Relaxed structures: amorphous Y0.6La0.4O1.5 on GaN

The learned potential PET-MAD made the insulator by melting and quenching. DFT then relaxed each cell, the stacks only partly.

A periodic stack with two interfaces, and hydrogen caps where the channel is cut (Ga120H18La16N120O69Y24), relaxed in r2SCAN:
367
Lattice="9.5674 5.5237 0 -9.5674 5.5237 0 0 0 48.1183" pbc="T T T"
Ga 6.29 5.534 0.046
Ga -9.417 5.561 0.012
Ga -1.563 8.277 0.02
Ga -3.155 5.496 0.064
Ga -4.762 8.229 0.129
Ga -6.361 5.543 0.457
N -3.185 1.853 0.622
N -1.599 4.51 0.64
N 1.585 4.596 0.621
N 8.005 4.648 0.562
N 0.009 7.318 0.605
N 3.206 7.319 0.604
N -0.001 1.838 0.654
N 3.16 1.852 0.745
N -4.773 4.587 0.684
N 4.744 4.568 0.666
N -3.134 7.344 0.704
N 1.642 10.049 0.671
Ga -3.177 1.852 2.565
Ga -0.009 1.852 2.578
Ga -4.759 4.585 2.648
Ga -1.583 4.581 2.567
Ga 1.594 4.61 2.561
Ga 4.771 4.61 2.6
Ga 7.974 4.612 2.555
Ga -3.175 7.362 2.62
Ga 0.003 7.35 2.559
Ga 3.19 7.354 2.553
Ga 1.576 10.099 2.639
Ga 3.179 1.871 2.672
N 0 0 3.237
N -4.784 2.762 3.237
N -1.595 2.762 3.237
N 1.595 2.762 3.237
N 4.784 2.762 3.237
N -6.378 5.524 3.237
N -3.189 5.524 3.237
N 0 5.524 3.237
N 3.189 5.524 3.237
N 6.378 5.524 3.237
N -1.595 8.286 3.237
N 1.595 8.286 3.237
Ga 0 0 5.194
Ga -4.784 2.762 5.194
Ga -1.595 2.762 5.194
Ga 1.595 2.762 5.194
Ga 4.784 2.762 5.194
Ga -6.378 5.524 5.194
Ga -3.189 5.524 5.194
Ga 0 5.524 5.194
Ga 3.189 5.524 5.194
Ga 6.378 5.524 5.194
Ga -1.595 8.286 5.194
Ga 1.595 8.286 5.194
N -3.189 1.841 5.835
N 0 1.841 5.835
N 3.189 1.841 5.835
N -7.973 4.603 5.835
N -4.784 4.603 5.835
N -1.595 4.603 5.835
N 1.595 4.603 5.835
N 4.784 4.603 5.835
N 7.973 4.603 5.835
N -3.189 7.365 5.835
N 0 7.365 5.835
N 3.189 7.365 5.835
Ga -3.189 1.841 7.792
Ga 0 1.841 7.792
Ga 3.189 1.841 7.792
Ga -7.973 4.603 7.792
Ga -4.784 4.603 7.792
Ga -1.595 4.603 7.792
Ga 1.595 4.603 7.792
Ga 4.784 4.603 7.792
Ga 7.973 4.603 7.792
Ga -3.189 7.365 7.792
Ga 0 7.365 7.792
Ga 3.189 7.365 7.792
N 0 0 8.432
N -4.784 2.762 8.432
N -1.595 2.762 8.432
N 1.595 2.762 8.432
N 4.784 2.762 8.432
N -6.378 5.524 8.432
N -3.189 5.524 8.432
N 0 5.524 8.432
N 3.189 5.524 8.432
N 6.378 5.524 8.432
N -1.595 8.286 8.432
N 1.595 8.286 8.432
Ga 0 0 10.389
Ga -4.784 2.762 10.389
Ga -1.595 2.762 10.389
Ga 1.595 2.762 10.389
Ga 4.784 2.762 10.389
Ga -6.378 5.524 10.389
Ga -3.189 5.524 10.389
Ga 0 5.524 10.389
Ga 3.189 5.524 10.389
Ga 6.378 5.524 10.389
Ga -1.595 8.286 10.389
Ga 1.595 8.286 10.389
N -3.189 1.841 11.029
N 0 1.841 11.029
N 3.189 1.841 11.029
N -7.973 4.603 11.029
N -4.784 4.603 11.029
N -1.595 4.603 11.029
N 1.595 4.603 11.029
N 4.784 4.603 11.029
N 7.973 4.603 11.029
N -3.189 7.365 11.029
N 0 7.365 11.029
N 3.189 7.365 11.029
H -3.189 1.841 12.049
H 0 1.841 12.049
H 3.189 1.841 12.049
H -7.973 4.603 12.049
H -1.595 4.603 12.049
H 4.784 4.603 12.049
H -3.189 7.365 12.049
H 0 7.365 12.049
H 3.189 7.365 12.049
H -3.189 1.841 16.009
H 0 1.841 16.009
H 3.189 1.841 16.009
H -7.973 4.603 16.009
H -1.595 4.603 16.009
H 4.784 4.603 16.009
H -3.189 7.365 16.009
H 0 7.365 16.009
H 3.189 7.365 16.009
N -3.189 1.841 17.029
N 0 1.841 17.029
N 3.189 1.841 17.029
N -7.973 4.603 17.029
N -4.784 4.603 17.029
N -1.595 4.603 17.029
N 1.595 4.603 17.029
N 4.784 4.603 17.029
N 7.973 4.603 17.029
N -3.189 7.365 17.029
N 0 7.365 17.029
N 3.189 7.365 17.029
Ga 0 0 17.669
Ga -4.784 2.762 17.669
Ga -1.595 2.762 17.669
Ga 1.595 2.762 17.669
Ga 4.784 2.762 17.669
Ga -6.378 5.524 17.669
Ga -3.189 5.524 17.669
Ga 0 5.524 17.669
Ga 3.189 5.524 17.669
Ga 6.378 5.524 17.669
Ga -1.595 8.286 17.669
Ga 1.595 8.286 17.669
N 0 0 19.626
N -4.784 2.762 19.626
N -1.595 2.762 19.626
N 1.595 2.762 19.626
N 4.784 2.762 19.626
N -6.378 5.524 19.626
N -3.189 5.524 19.626
N 0 5.524 19.626
N 3.189 5.524 19.626
N 6.378 5.524 19.626
N -1.595 8.286 19.626
N 1.595 8.286 19.626
Ga -3.189 1.841 20.266
Ga 0 1.841 20.266
Ga 3.189 1.841 20.266
Ga -7.973 4.603 20.266
Ga -4.784 4.603 20.266
Ga -1.595 4.603 20.266
Ga 1.595 4.603 20.266
Ga 4.784 4.603 20.266
Ga 7.973 4.603 20.266
Ga -3.189 7.365 20.266
Ga 0 7.365 20.266
Ga 3.189 7.365 20.266
N -3.189 1.841 22.223
N 0 1.841 22.223
N 3.189 1.841 22.223
N -7.973 4.603 22.223
N -4.784 4.603 22.223
N -1.595 4.603 22.223
N 1.595 4.603 22.223
N 4.784 4.603 22.223
N 7.973 4.603 22.223
N -3.189 7.365 22.223
N 0 7.365 22.223
N 3.189 7.365 22.223
Ga 0 0 22.863
Ga -4.784 2.762 22.863
Ga -1.595 2.762 22.863
Ga 1.595 2.762 22.863
Ga 4.784 2.762 22.863
Ga -6.378 5.524 22.863
Ga -3.189 5.524 22.863
Ga 0 5.524 22.863
Ga 3.189 5.524 22.863
Ga 6.378 5.524 22.863
Ga -1.595 8.286 22.863
Ga 1.595 8.286 22.863
N 0 0 24.82
N -4.784 2.762 24.82
N -1.595 2.762 24.82
N 1.595 2.762 24.82
N 4.784 2.762 24.82
N -6.378 5.524 24.82
N -3.189 5.524 24.82
N 0 5.524 24.82
N 3.189 5.524 24.82
N 6.378 5.524 24.82
N -1.595 8.286 24.82
N 1.595 8.286 24.82
Ga -3.192 1.878 25.45
Ga 4.743 4.598 25.399
Ga 7.994 4.615 25.361
Ga -3.208 7.348 25.396
Ga 0.025 7.346 25.41
Ga 3.181 1.838 25.52
Ga 0.016 1.851 25.506
Ga -7.977 4.617 25.492
Ga -4.796 4.607 25.519
Ga -1.59 4.615 25.48
Ga 1.599 4.599 25.511
Ga 3.196 7.367 25.515
N 4.702 4.645 27.328
N 7.953 4.61 27.322
N -3.181 7.358 27.323
N 0.005 7.37 27.346
N -3.19 1.848 27.437
N 0.034 1.873 27.448
N -1.586 4.639 27.411
N 1.606 4.63 27.447
N -8.042 4.669 27.426
N 3.228 1.868 27.483
N -4.809 4.628 27.476
N 3.185 7.413 27.476
Ga 6.326 5.494 27.625
Ga -1.59 8.282 27.644
Ga 4.855 2.809 28.004
Ga 1.56 8.349 28.035
Ga -0.078 0.055 28.14
Ga -1.555 2.809 28.053
Ga -3.18 5.539 28.078
Ga 0.016 5.549 28.099
Ga -4.793 2.802 28.209
Ga 1.621 2.8 28.222
Ga -6.443 5.548 28.161
Ga 3.164 5.571 28.161
O 5.49 3.327 29.636
O 1.203 8.346 29.795
O -1.628 2.838 29.851
O 8.9 5.456 29.867
O 0.126 5.727 29.902
O -3.123 5.827 29.872
O -4.523 2.82 30.017
O 1.851 2.908 30.007
O -6.67 5.365 29.978
O 3.323 5.6 30.014
La 6.663 6.619 30.73
Y 3.631 3.541 30.999
Y 1.797 6.781 31.143
Y -2.749 7.821 31.124
Y 0.901 10.038 31.147
La -4.838 4.936 31.238
La -0.917 4.387 31.406
O -4.774 7.257 31.822
O -0.836 8.719 32.117
O 2.575 8.753 32.208
O 5.991 4.266 32.292
O -2.012 1.711 32.539
O -2.331 5.942 32.468
O 0.665 5.685 32.682
O 2.996 3.561 33.122
O -8.719 5.505 33.179
La 7.89 5.058 33.612
Y -4.617 8.327 33.804
La -0.83 7.001 33.933
La 1.579 1.941 34.048
La 2.634 9.4 34.323
O -5.962 6.358 34.436
O -2.631 8.739 34.809
O 4.101 7.619 35.097
O 0.848 8.346 35.089
O 7.29 6.118 35.748
O 4.239 3.626 35.814
La 3.108 5.722 35.811
O -1.146 6.352 36.201
O 1.318 1.424 36.296
Y -3.695 2.278 36.434
Y 6.313 4.125 36.733
La -5.657 6.742 36.771
Y 0.038 7.89 37.054
Y -0.644 1.044 37.269
O -4.432 4.323 37.291
O 1.724 6.466 37.385
O -1.801 2.903 37.454
O 5.015 6.057 37.499
O -1.093 9.794 37.528
O -3.766 7.743 37.764
La -2.126 5.23 37.968
O -6.051 6.258 38.945
O -0.606 7.244 39.15
O -0.591 0.867 39.528
Y -5.156 4.184 39.459
Y 1.43 6.111 39.487
Y 4.799 6.096 39.722
Y -0.936 9.538 39.744
O 3.081 4.761 39.946
O -3.418 5.544 39.883
Y -4.425 7.747 39.87
O 1.234 9.633 39.902
O 3.155 7.608 40.103
O -0.144 4.429 40.173
O 6.287 4.401 40.15
O -3.667 2.541 40.346
La -7.854 6.271 40.416
Y -1.332 2.665 40.765
O 3.348 2.285 41.308
O -5.986 4.654 41.546
La -1.37 6.35 41.577
Y 1.826 3.972 41.698
O -3.373 7.509 41.749
Y 1.823 8.441 41.684
O 1.13 6.331 41.845
O -0.681 8.686 41.785
O 0.512 2.196 41.924
Y -4.338 3.011 42.447
La 6.654 4.291 42.537
Y -5.164 6.507 42.742
O -2.142 3.335 42.779
O 5.34 6.357 43.045
O 8.391 5.484 43.745
O 3.097 8.156 43.665
O 1.709 4.142 43.842
O -4.313 4.788 43.925
O -4.362 8.521 43.949
O -1.468 6.191 43.98
O -6.846 6.581 44.178
La 0.42 1.819 44.392
La 0.928 6.312 44.718
Y -2.2 4.242 44.879
Y 4.617 6.615 45.096
Y 3.316 3.271 45.165
La -6.483 4.336 45.208
Y -3.085 7.265 45.271
Y 8.082 5.01 45.716
O -1.512 2.44 46.09
O 3.142 5.376 46.146
O -0.236 5.228 46.248
O 1.673 8.153 46.192
O 1.641 2.615 46.319
O -4.844 2.902 46.258
O -9.082 5.523 46.312
O 6.081 5.57 46.325
O -1.627 8.431 46.286
O -3.226 5.438 46.386
O -4.815 7.868 46.501
Ga -1.572 2.692 47.94
Ga -0.045 5.441 48.044
Ga 3.162 5.477 48.035
Ga 1.602 8.198 48.013
Ga 1.567 2.754 48.098
Ga 4.792 8.278 48.091

A periodic stack with two interfaces, and hydrogen caps where the channel is cut (Ga120H18La16N120O69Y24), relaxed in r2SCAN:
367
Lattice="9.5674 5.5237 0 -9.5674 5.5237 0 0 0 47.1232" pbc="T T T"
Ga -3.172 5.51 0.04
Ga 0.024 5.565 0.016
Ga 6.396 5.575 0.06
Ga 3.167 5.493 0.471
N 0.029 1.804 0.58
N -3.114 1.904 0.636
N -4.815 4.626 0.639
N -1.547 4.603 0.632
N 4.794 4.58 0.634
N -6.327 7.393 0.589
N -3.189 7.367 0.617
N 0.045 7.403 0.631
N 3.229 7.374 0.589
N 1.577 10.094 0.598
N 1.577 4.556 0.685
N -1.631 10.092 0.653
Ga -0.003 1.835 2.542
Ga 3.201 1.847 2.544
Ga 1.589 10.124 2.549
Ga -3.169 1.86 2.578
Ga -4.792 4.615 2.581
Ga -1.591 4.595 2.573
Ga 1.561 4.576 2.644
Ga 4.813 4.575 2.62
Ga -3.191 7.369 2.56
Ga 0.006 7.379 2.57
Ga 3.189 7.405 2.608
Ga -1.59 10.117 2.586
N 0 0 3.237
N -4.784 2.762 3.237
N -1.595 2.762 3.237
N 1.595 2.762 3.237
N 4.784 2.762 3.237
N -6.378 5.524 3.237
N -3.189 5.524 3.237
N 0 5.524 3.237
N 3.189 5.524 3.237
N 6.378 5.524 3.237
N -1.595 8.286 3.237
N 1.595 8.286 3.237
Ga 0 0 5.194
Ga -4.784 2.762 5.194
Ga -1.595 2.762 5.194
Ga 1.595 2.762 5.194
Ga 4.784 2.762 5.194
Ga -6.378 5.524 5.194
Ga -3.189 5.524 5.194
Ga 0 5.524 5.194
Ga 3.189 5.524 5.194
Ga 6.378 5.524 5.194
Ga -1.595 8.286 5.194
Ga 1.595 8.286 5.194
N -3.189 1.841 5.835
N 0 1.841 5.835
N 3.189 1.841 5.835
N -7.973 4.603 5.835
N -4.784 4.603 5.835
N -1.595 4.603 5.835
N 1.595 4.603 5.835
N 4.784 4.603 5.835
N 7.973 4.603 5.835
N -3.189 7.365 5.835
N 0 7.365 5.835
N 3.189 7.365 5.835
Ga -3.189 1.841 7.791
Ga 0 1.841 7.791
Ga 3.189 1.841 7.791
Ga -7.973 4.603 7.791
Ga -4.784 4.603 7.791
Ga -1.595 4.603 7.791
Ga 1.595 4.603 7.791
Ga 4.784 4.603 7.791
Ga 7.973 4.603 7.791
Ga -3.189 7.365 7.791
Ga 0 7.365 7.791
Ga 3.189 7.365 7.791
N 0 0 8.432
N -4.784 2.762 8.432
N -1.595 2.762 8.432
N 1.595 2.762 8.432
N 4.784 2.762 8.432
N -6.378 5.524 8.432
N -3.189 5.524 8.432
N 0 5.524 8.432
N 3.189 5.524 8.432
N 6.378 5.524 8.432
N -1.595 8.286 8.432
N 1.595 8.286 8.432
Ga 0 0 10.389
Ga -4.784 2.762 10.389
Ga -1.595 2.762 10.389
Ga 1.595 2.762 10.389
Ga 4.784 2.762 10.389
Ga -6.378 5.524 10.389
Ga -3.189 5.524 10.389
Ga 0 5.524 10.389
Ga 3.189 5.524 10.389
Ga 6.378 5.524 10.389
Ga -1.595 8.286 10.389
Ga 1.595 8.286 10.389
N -3.189 1.841 11.029
N 0 1.841 11.029
N 3.189 1.841 11.029
N -7.973 4.603 11.029
N -4.784 4.603 11.029
N -1.595 4.603 11.029
N 1.595 4.603 11.029
N 4.784 4.603 11.029
N 7.973 4.603 11.029
N -3.189 7.365 11.029
N 0 7.365 11.029
N 3.189 7.365 11.029
H -3.189 1.841 12.049
H 0 1.841 12.049
H 3.189 1.841 12.049
H -7.973 4.603 12.049
H -1.595 4.603 12.049
H 4.784 4.603 12.049
H -3.189 7.365 12.049
H 0 7.365 12.049
H 3.189 7.365 12.049
H -3.189 1.841 16.009
H 0 1.841 16.009
H 3.189 1.841 16.009
H -7.973 4.603 16.009
H -1.595 4.603 16.009
H 4.784 4.603 16.009
H -3.189 7.365 16.009
H 0 7.365 16.009
H 3.189 7.365 16.009
N -3.189 1.841 17.029
N 0 1.841 17.029
N 3.189 1.841 17.029
N -7.973 4.603 17.029
N -4.784 4.603 17.029
N -1.595 4.603 17.029
N 1.595 4.603 17.029
N 4.784 4.603 17.029
N 7.973 4.603 17.029
N -3.189 7.365 17.029
N 0 7.365 17.029
N 3.189 7.365 17.029
Ga 0 0 17.669
Ga -4.784 2.762 17.669
Ga -1.595 2.762 17.669
Ga 1.595 2.762 17.669
Ga 4.784 2.762 17.669
Ga -6.378 5.524 17.669
Ga -3.189 5.524 17.669
Ga 0 5.524 17.669
Ga 3.189 5.524 17.669
Ga 6.378 5.524 17.669
Ga -1.595 8.286 17.669
Ga 1.595 8.286 17.669
N 0 0 19.626
N -4.784 2.762 19.626
N -1.595 2.762 19.626
N 1.595 2.762 19.626
N 4.784 2.762 19.626
N -6.378 5.524 19.626
N -3.189 5.524 19.626
N 0 5.524 19.626
N 3.189 5.524 19.626
N 6.378 5.524 19.626
N -1.595 8.286 19.626
N 1.595 8.286 19.626
Ga -3.189 1.841 20.266
Ga 0 1.841 20.266
Ga 3.189 1.841 20.266
Ga -7.973 4.603 20.266
Ga -4.784 4.603 20.266
Ga -1.595 4.603 20.266
Ga 1.595 4.603 20.266
Ga 4.784 4.603 20.266
Ga 7.973 4.603 20.266
Ga -3.189 7.365 20.266
Ga 0 7.365 20.266
Ga 3.189 7.365 20.266
N -3.189 1.841 22.223
N 0 1.841 22.223
N 3.189 1.841 22.223
N -7.973 4.603 22.223
N -4.784 4.603 22.223
N -1.595 4.603 22.223
N 1.595 4.603 22.223
N 4.784 4.603 22.223
N 7.973 4.603 22.223
N -3.189 7.365 22.223
N 0 7.365 22.223
N 3.189 7.365 22.223
Ga 0 0 22.863
Ga -4.784 2.762 22.863
Ga -1.595 2.762 22.863
Ga 1.595 2.762 22.863
Ga 4.784 2.762 22.863
Ga -6.378 5.524 22.863
Ga -3.189 5.524 22.863
Ga 0 5.524 22.863
Ga 3.189 5.524 22.863
Ga 6.378 5.524 22.863
Ga -1.595 8.286 22.863
Ga 1.595 8.286 22.863
N 0 0 24.82
N -4.784 2.762 24.82
N -1.595 2.762 24.82
N 1.595 2.762 24.82
N 4.784 2.762 24.82
N -6.378 5.524 24.82
N -3.189 5.524 24.82
N 0 5.524 24.82
N 3.189 5.524 24.82
N 6.378 5.524 24.82
N -1.595 8.286 24.82
N 1.595 8.286 24.82
Ga -1.633 4.589 25.437
Ga 1.635 4.579 25.409
Ga 0.006 7.404 25.38
Ga -3.197 1.85 25.519
Ga -0.003 1.846 25.493
Ga -7.975 4.617 25.502
Ga -4.816 4.589 25.504
Ga 4.783 4.599 25.496
Ga 7.976 4.604 25.488
Ga -6.368 7.357 25.519
Ga -3.209 7.372 25.466
Ga 3.193 7.369 25.497
N 0.017 7.38 27.32
N -0.033 1.884 27.437
N 1.614 4.577 27.368
N 4.759 4.626 27.446
N -3.26 7.378 27.395
N 3.171 7.376 27.437
N 1.543 10.154 27.446
N 3.189 1.841 27.479
N -3.193 1.879 27.503
N -4.885 4.569 27.457
N -1.644 4.664 27.468
Ga 0.036 5.532 27.532
N -1.601 10.082 27.451
Ga -3.366 5.562 28.038
Ga -1.601 8.191 28.004
Ga -0.043 0.04 28.117
Ga 1.591 2.749 28.11
Ga 3.166 5.548 28.111
Ga 6.373 5.524 28.055
Ga 1.578 8.305 28.065
Ga -1.596 2.798 28.172
Ga 4.759 2.794 28.183
Ga -6.456 5.532 28.217
Ga 4.732 8.278 28.226
O -1.56 7.621 29.759
O -0.075 0.289 29.937
O 1.627 2.892 29.92
O -3.464 5.433 29.884
O 6.527 5.43 29.89
O 2.946 5.526 29.911
O 1.397 8.246 29.871
O 4.883 2.924 30.029
O -1.455 3.17 30.003
O -6.62 5.483 30.041
O 4.637 8.085 30.066
Y -1.441 5.461 30.362
Y -2.705 9.106 30.927
Y 1.11 10 31.19
Y 0.091 2.104 31.252
Y 3.145 3.764 31.282
Y 2.745 7.277 31.27
La 5.989 6.888 31.516
La -5.029 5.494 31.709
O -0.832 9.252 32.166
O -6.585 3.844 32.359
O -1.703 5.732 32.366
O 1.177 3.615 32.63
O 3.681 5.652 32.603
O 0.822 0.521 32.846
O -1.741 1.881 32.801
O 6.394 4.816 32.754
O -5.588 7.698 32.832
O 1.26 7.224 32.921
Y -0.809 7.442 33.44
Y 8.371 5.336 33.8
O -3.904 4.256 33.911
La -1.401 3.945 34.009
Y 1.994 2.068 34.188
Y 2.066 5.612 34.237
La 5.193 3.74 34.544
La 2.173 9.264 34.719
O -2.831 7.514 34.852
O -0.277 9.093 34.901
O -0.125 5.831 35.122
O 2.972 3.83 35.156
O 0.144 2.526 35.26
O 3.152 7.186 35.351
La 5.535 7.623 35.361
O -6.609 5.979 35.461
O 6.832 5.418 35.623
Y -4.297 5.631 35.599
O -2.321 3.569 36.261
O -5.106 3.792 36.542
La -1.092 7.689 36.676
La 0.075 3.978 37.06
O 1.561 9.16 37.097
O -2.891 6.167 37.316
O 5.264 6.974 37.641
O 5.028 3.704 37.694
Y -7.481 5.771 37.704
Y 3.011 7.602 37.685
Y 6.56 5.236 37.853
O 1.833 5.659 37.857
O 1.467 2.482 38.278
La -3.494 3.887 38.36
O -5.512 5.834 38.444
Y 3.099 4.006 38.641
O -1.868 8.671 38.728
Y -3.883 7.388 38.899
O -1.084 3.873 39.155
O -8.472 5.498 39.736
O 7.453 6.119 39.706
O 3.515 8.514 39.753
O -3.38 5.639 40.19
La -0.062 1.962 40.296
O 3.981 2.431 40.307
O 3.437 5.238 40.423
La -5.917 5.21 40.78
La -0.524 9.434 40.773
La -1.323 5.435 40.972
Y 2.676 7.066 41.281
O 0.481 7.348 41.418
Y 6.406 6.604 41.553
O -2.14 2.965 41.877
La 3.529 3.665 42.131
O 1.165 2.739 42.233
O 8.389 5.65 42.368
O -7.574 4.581 42.47
O -1.872 8.249 42.636
O 4.358 7.69 42.652
O 5.454 5.04 42.821
O -4.56 5.268 42.946
O 2.205 5.522 43.08
O -1.307 5.425 43.254
La 0.969 0.803 43.846
Y -2.915 3.733 43.876
Y 0.062 7.312 43.874
Y -6.154 4.004 44.037
Y 0.466 4.102 44.015
Y -3.326 6.934 43.957
Y 7.373 4.495 44.067
La 4.126 6.209 44.455
O -1.279 2.978 45.127
O 1.851 8.178 45.089
O -4.514 8.377 45.077
O 1.645 2.781 45.212
O -1.555 8.099 45.236
O -4.633 2.842 45.261
O -6.759 5.61 45.274
O -0.391 10.791 45.27
O -3.172 5.377 45.366
O 0.459 5.745 45.387
O 6.16 5.707 45.393
Ga -4.744 8.274 46.916
Ga 1.633 2.722 47.04
Ga -1.504 2.788 46.973
Ga 1.616 8.281 46.951
Ga -4.695 2.813 47.117
Ga -6.419 5.554 47.075
Ga -1.584 8.251 47.086
Ga -0.047 10.985 47.075
